Relaxed surfaces of Mg3Au2Ga3 (Cmcm)

Miller indices refer to the conventional cell with roughly a = 4.3 Å, b = 9.9 Å, c = 14.6 Å. A slab's termination, or an adsorbate's site, needn't be the most stable one. Unless it was free, the lattice is the bulk crystal's, which may come from another functional.

A (100) slab with Cl added as an adsorbate (20 Au, 1 Cl, 30 Ga and 30 Mg atoms), relaxed in r2SCAN with the first 48 atoms held:
81
Lattice="9.7828 0 0 0 14.4726 0 0 0 22.7814" pbc="T T F"
Ga 1.214 0.458 5.626
Ga 1.214 6.778 5.626
Ga 8.568 7.694 5.626
Ga 8.568 14.015 5.626
Ga 8.31 3.618 5.661
Ga 1.473 10.854 5.661
Mg 4.067 1.345 6.026
Au 6.873 1.505 6.014
Au 6.873 5.732 6.014
Mg 4.067 5.892 6.026
Mg 5.715 8.581 6.026
Au 2.909 8.741 6.014
Au 2.909 12.968 6.014
Mg 5.715 13.128 6.026
Mg 1.201 3.618 6.295
Mg 8.582 10.854 6.295
Ga 3.63 3.618 7.841
Ga 6.153 10.854 7.841
Mg 9 1.539 7.938
Mg 6.359 3.618 7.929
Mg 9 5.697 7.938
Mg 0.782 8.775 7.938
Mg 3.424 10.854 7.929
Mg 0.782 12.933 7.938
Au 1.998 1.557 7.988
Au 1.998 5.679 7.988
Au 7.785 8.793 7.988
Au 7.785 12.915 7.988
Ga 6.069 0.486 8.221
Ga 6.069 6.751 8.221
Ga 3.714 7.722 8.221
Ga 3.714 13.987 8.221
Ga 1.192 0.475 10.141
Au 7.039 1.813 10.141
Mg 4.22 1.956 10.141
Mg 1.615 3.618 10.141
Ga 8.785 3.618 10.141
Mg 4.22 5.28 10.141
Au 7.039 5.424 10.141
Ga 1.192 6.761 10.141
Ga 8.591 7.712 10.141
Au 2.743 9.049 10.141
Mg 5.562 9.193 10.141
Ga 0.998 10.854 10.141
Mg 8.168 10.854 10.141
Mg 5.562 12.516 10.141
Au 2.743 12.66 10.141
Ga 8.591 13.997 10.141
Ga 6.096 0.459 12.099
Ga 6.096 6.778 12.098
Ga 3.752 7.751 12.058
Ga 3.751 13.959 12.057
Ga 6.193 10.854 12.246
Au 2.053 1.563 12.274
Mg 9.045 1.589 12.292
Mg 6.389 3.619 12.334
Mg 9.045 5.649 12.292
Au 2.053 5.675 12.274
Mg 0.77 8.81 12.327
Au 7.796 8.806 12.344
Mg 3.442 10.855 12.346
Mg 0.77 12.899 12.327
Au 7.796 12.904 12.345
Ga 3.678 3.619 12.438
Mg 1.262 3.619 13.981
Mg 4.132 1.267 14.226
Au 6.92 1.571 14.247
Au 6.92 5.671 14.248
Mg 4.132 5.971 14.227
Au 2.888 8.769 14.244
Mg 8.465 10.855 14.17
Au 2.887 12.943 14.244
Mg 5.691 8.916 14.314
Mg 5.689 12.791 14.311
Ga 1.256 0.476 14.623
Ga 8.398 3.621 14.648
Ga 1.256 6.763 14.624
Ga 8.599 7.612 14.585
Ga 1.432 10.855 14.626
Ga 8.598 14.101 14.582
Cl 6.485 10.856 15.82

A (100) slab with Cl added as an adsorbate (20 Au, 1 Cl, 30 Ga and 30 Mg atoms), relaxed in r2SCAN with the first 48 atoms held:
81
Lattice="9.7828 0 0 0 14.4726 0 0 0 22.7814" pbc="T T F"
Ga 1.214 0.458 5.626
Ga 1.214 6.778 5.626
Ga 8.568 7.694 5.626
Ga 8.568 14.015 5.626
Ga 8.31 3.618 5.661
Ga 1.473 10.854 5.661
Mg 4.067 1.345 6.026
Au 6.873 1.505 6.014
Au 6.873 5.732 6.014
Mg 4.067 5.892 6.026
Mg 5.715 8.581 6.026
Au 2.909 8.741 6.014
Au 2.909 12.968 6.014
Mg 5.715 13.128 6.026
Mg 1.201 3.618 6.295
Mg 8.582 10.854 6.295
Ga 3.63 3.618 7.841
Ga 6.153 10.854 7.841
Mg 9 1.539 7.938
Mg 6.359 3.618 7.929
Mg 9 5.697 7.938
Mg 0.782 8.775 7.938
Mg 3.424 10.854 7.929
Mg 0.782 12.933 7.938
Au 1.998 1.557 7.988
Au 1.998 5.679 7.988
Au 7.785 8.793 7.988
Au 7.785 12.915 7.988
Ga 6.069 0.486 8.221
Ga 6.069 6.751 8.221
Ga 3.714 7.722 8.221
Ga 3.714 13.987 8.221
Ga 1.192 0.475 10.141
Au 7.039 1.813 10.141
Mg 4.22 1.956 10.141
Mg 1.615 3.618 10.141
Ga 8.785 3.618 10.141
Mg 4.22 5.28 10.141
Au 7.039 5.424 10.141
Ga 1.192 6.761 10.141
Ga 8.591 7.712 10.141
Au 2.743 9.049 10.141
Mg 5.562 9.193 10.141
Ga 0.998 10.854 10.141
Mg 8.168 10.854 10.141
Mg 5.562 12.516 10.141
Au 2.743 12.66 10.141
Ga 8.591 13.997 10.141
Ga 6.034 0.471 12.04
Ga 6.034 6.765 12.04
Ga 3.694 7.719 12.04
Ga 3.694 13.99 12.04
Mg 8.951 1.419 12.342
Au 1.951 1.556 12.345
Mg 6.371 3.618 12.312
Au 1.951 5.68 12.345
Mg 8.951 5.817 12.342
Au 7.78 8.795 12.285
Mg 0.768 8.871 12.301
Mg 3.431 10.854 12.32
Mg 0.768 12.838 12.301
Au 7.78 12.914 12.285
Ga 3.629 3.618 12.422
Ga 6.151 10.854 12.421
Mg 1.131 3.618 13.892
Mg 8.536 10.854 14.033
Mg 4.06 1.302 14.22
Mg 4.06 5.934 14.22
Mg 5.719 8.608 14.232
Au 2.937 8.818 14.239
Au 2.937 12.89 14.239
Mg 5.719 13.101 14.232
Au 6.85 1.384 14.282
Au 6.85 5.852 14.282
Ga 1.227 0.3 14.625
Ga 1.227 6.936 14.625
Ga 1.417 10.854 14.642
Ga 8.574 7.781 14.69
Ga 8.574 13.928 14.69
Ga 7.658 3.618 15.053
Cl 0.148 3.618 16.033

A (100) slab with OH added as an adsorbate (20 Au, 30 Ga, 1 H, 30 Mg and 1 O atoms), relaxed in r2SCAN with the first 48 atoms held:
82
Lattice="9.7828 0 0 0 14.4726 0 0 0 22.7814" pbc="T T F"
Ga 1.214 0.458 5.626
Ga 1.214 6.778 5.626
Ga 8.568 7.694 5.626
Ga 8.568 14.015 5.626
Ga 8.31 3.618 5.661
Ga 1.473 10.854 5.661
Mg 4.067 1.345 6.026
Au 6.873 1.505 6.014
Au 6.873 5.732 6.014
Mg 4.067 5.892 6.026
Mg 5.715 8.581 6.026
Au 2.909 8.741 6.014
Au 2.909 12.968 6.014
Mg 5.715 13.128 6.026
Mg 1.201 3.618 6.295
Mg 8.582 10.854 6.295
Ga 3.63 3.618 7.841
Ga 6.153 10.854 7.841
Mg 9 1.539 7.938
Mg 6.359 3.618 7.929
Mg 9 5.697 7.938
Mg 0.782 8.775 7.938
Mg 3.424 10.854 7.929
Mg 0.782 12.933 7.938
Au 1.998 1.557 7.988
Au 1.998 5.679 7.988
Au 7.785 8.793 7.988
Au 7.785 12.915 7.988
Ga 6.069 0.486 8.221
Ga 6.069 6.751 8.221
Ga 3.714 7.722 8.221
Ga 3.714 13.987 8.221
Ga 1.192 0.475 10.141
Au 7.039 1.813 10.141
Mg 4.22 1.956 10.141
Mg 1.615 3.618 10.141
Ga 8.785 3.618 10.141
Mg 4.22 5.28 10.141
Au 7.039 5.424 10.141
Ga 1.192 6.761 10.141
Ga 8.591 7.712 10.141
Au 2.743 9.049 10.141
Mg 5.562 9.193 10.141
Ga 0.998 10.854 10.141
Mg 8.168 10.854 10.141
Mg 5.562 12.516 10.141
Au 2.743 12.66 10.141
Ga 8.591 13.997 10.141
Ga 6.098 0.453 12.122
Ga 6.095 6.78 12.119
Ga 3.753 7.765 12.065
Ga 3.754 13.938 12.069
Ga 6.194 10.848 12.169
Au 2.062 1.554 12.286
Mg 9.049 1.567 12.299
Mg 6.405 3.621 12.324
Au 2.061 5.675 12.279
Mg 9.046 5.677 12.303
Mg 0.761 8.834 12.333
Au 7.789 8.797 12.345
Mg 3.424 10.851 12.335
Mg 0.759 12.866 12.331
Au 7.785 12.901 12.348
Ga 3.692 3.614 12.45
Mg 1.275 3.618 13.972
Mg 4.156 1.202 14.233
Au 6.943 1.598 14.248
Mg 4.146 6.025 14.232
Mg 8.36 10.848 14.231
Au 6.934 5.654 14.254
Au 2.897 8.797 14.258
Mg 5.687 9.146 14.346
Mg 5.675 12.532 14.339
Au 2.898 12.898 14.257
Ga 1.243 0.422 14.608
Ga 1.243 6.796 14.61
Ga 8.568 7.644 14.608
Ga 8.56 14.065 14.6
Ga 8.429 3.63 14.668
Ga 1.373 10.85 14.661
O 6.506 10.841 15.303
H 6.565 10.842 16.266

A (100) slab (20 Au, 30 Ga and 30 Mg atoms), relaxed in r2SCAN with the first 48 atoms held:
80
Lattice="9.7828 0 0 0 14.4726 0 0 0 22.7814" pbc="T T F"
Ga 1.214 0.458 5.626
Ga 1.214 6.778 5.626
Ga 8.568 7.694 5.626
Ga 8.568 14.015 5.626
Ga 8.31 3.618 5.661
Ga 1.473 10.854 5.661
Mg 4.067 1.345 6.026
Au 6.873 1.505 6.014
Au 6.873 5.732 6.014
Mg 4.067 5.892 6.026
Mg 5.715 8.581 6.026
Au 2.909 8.741 6.014
Au 2.909 12.968 6.014
Mg 5.715 13.128 6.026
Mg 1.201 3.618 6.295
Mg 8.582 10.854 6.295
Ga 3.63 3.618 7.841
Ga 6.153 10.854 7.841
Mg 9 1.539 7.938
Mg 6.359 3.618 7.929
Mg 9 5.697 7.938
Mg 0.782 8.775 7.938
Mg 3.424 10.854 7.929
Mg 0.782 12.933 7.938
Au 1.998 1.557 7.988
Au 1.998 5.679 7.988
Au 7.785 8.793 7.988
Au 7.785 12.915 7.988
Ga 6.069 0.486 8.221
Ga 6.069 6.751 8.221
Ga 3.714 7.722 8.221
Ga 3.714 13.987 8.221
Ga 1.192 0.475 10.141
Au 7.039 1.813 10.141
Mg 4.22 1.956 10.141
Mg 1.615 3.618 10.141
Ga 8.785 3.618 10.141
Mg 4.22 5.28 10.141
Au 7.039 5.424 10.141
Ga 1.192 6.761 10.141
Ga 8.591 7.712 10.141
Au 2.743 9.049 10.141
Mg 5.562 9.193 10.141
Ga 0.998 10.854 10.141
Mg 8.168 10.854 10.141
Mg 5.562 12.516 10.141
Au 2.743 12.66 10.141
Ga 8.591 13.997 10.141
Ga 6.065 0.488 12.056
Ga 6.065 6.748 12.056
Ga 3.715 7.721 12.055
Ga 3.715 13.988 12.055
Mg 8.997 1.542 12.329
Au 1.992 1.557 12.298
Mg 6.35 3.618 12.349
Au 1.992 5.679 12.298
Mg 8.997 5.695 12.329
Mg 0.781 8.786 12.327
Au 7.788 8.789 12.299
Mg 0.781 12.923 12.327
Au 7.788 12.92 12.299
Ga 3.624 3.618 12.417
Mg 3.432 10.854 12.351
Ga 6.156 10.854 12.416
Mg 1.188 3.618 13.968
Mg 8.592 10.854 13.959
Mg 4.08 1.355 14.213
Mg 4.08 5.881 14.213
Mg 5.696 8.592 14.211
Mg 5.696 13.117 14.211
Au 6.883 1.521 14.261
Au 6.883 5.715 14.261
Au 2.891 8.755 14.257
Au 2.891 12.954 14.257
Ga 8.318 3.618 14.639
Ga 1.46 10.854 14.634
Ga 1.215 0.446 14.651
Ga 1.215 6.79 14.651
Ga 8.56 7.678 14.656
Ga 8.56 14.03 14.656
